Relaxed crystal structures

Nb3O7F (Cmm2), relaxed in r2SCAN:
{"group": "Cmm2", "cell": {"a": 20.633, "b": 3.814, "c": 4.027}, "sites": [["Nb", "2a", 0, 0, 0.01], ["Nb", "4d", 0.184, 0, 0.1249], ["O", "2b", 0, 0.5, -0.0421], ["F", "2a", 0, 0, 0.5095], ["O", "4d", 0.0927, 0, 0.0605], ["O", "4d", 0.184, 0, 0.5666], ["O", "4d", 0.2902, 0, 0.072]]}

Nb2O5 (Cmm2), no spin, relaxed in r2SCAN:
{"group": "Cmm2", "cell": {"a": 13.018, "b": 3.823, "c": 3.943}, "sites": [["Nb", "4d", 0.1454, 0, 0.06], ["O", "2a", 0, 0, 0.0097], ["O", "4d", 0.1483, 0, 0.5141], ["O", "4d", 0.315, 0, 0.0145]]}

NbO2F (Imma), relaxed in r2SCAN:
{"group": "Imma", "cell": {"a": 5.456, "b": 7.998, "c": 5.312}, "sites": [["Nb", "4a", 0, 0, 0], ["F", "4e", 0, 0.25, 0.0849], ["O", "8g", 0.25, -0.0369, 0.25]]}

Cs3Nb(O2)4 (I-42m), relaxed in r2SCAN:
{"group": "I-42m", "cell": {"a": 7.44, "c": 8.274}, "sites": [["Nb", "2a", 0, 0, 0], ["Cs", "2b", 0, 0, 0.5], ["Cs", "4d", 0, 0.5, 0.25], ["O", "8i", 0.1298, 0.1298, 0.1777], ["O", "8i", 0.1953, 0.1953, 0.0191]]}

Cs3NbO4 (I-42m), no spin, relaxed in r2SCAN:
{"group": "I-42m", "cell": {"a": 7.252, "c": 7.899}, "sites": [["Nb", "2a", 0, 0, 0], ["Cs", "2b", 0, 0, 0.5], ["Cs", "4d", 0, 0.5, 0.25], ["O", "8i", 0.1479, 0.1479, 0.1358]]}

CsF5 (Imm2), relaxed in r2SCAN:
{"group": "Imm2", "cell": {"a": 4.971, "b": 9.325, "c": 4.626}, "sites": [["Cs", "2b", 0, 0.5, 0.06], ["F", "2a", 0, 0, -0.0349], ["F", "4d", 0, 0.1435, 0.2566], ["F", "4d", 0, 0.2522, 0.5113]]}

CsF3 (I4/mcm), relaxed in r2SCAN:
{"group": "I4/mcm", "cell": {"a": 6.421, "c": 8.052}, "sites": [["Cs", "4a", 0, 0, 0.25], ["F", "4d", 0, 0.5, 0], ["F", "8h", 0.1887, 0.6887, 0]]}

CsF3 (R-3m), relaxed in r2SCANh:
{"group": "R-3m", "cell": {"a": 5.349, "c": 9.323}, "sites": [["Cs", "3a", 0, 0, 0], ["F", "3b", 0, 0, 0.5], ["F", "6c", 0, 0, 0.3176]]}

CsF3 (Cmcm), relaxed in r2SCAN:
{"group": "Cmcm", "cell": {"a": 5.344, "b": 6.736, "c": 8.643}, "sites": [["Cs", "4c", 0, 0.6235, 0.25], ["F", "4a", 0, 0, 0], ["F", "8f", 0, 0.2306, 0.0846]]}

CsF3 (Pa-3), relaxed in r2SCAN:
{"group": "Pa-3", "cell": {"a": 7.281}, "sites": [["Cs", "4a", 0, 0, 0], ["F", "4b", 0.5, 0.5, 0.5], ["F", "8c", 0.364, 0.364, 0.364]]}
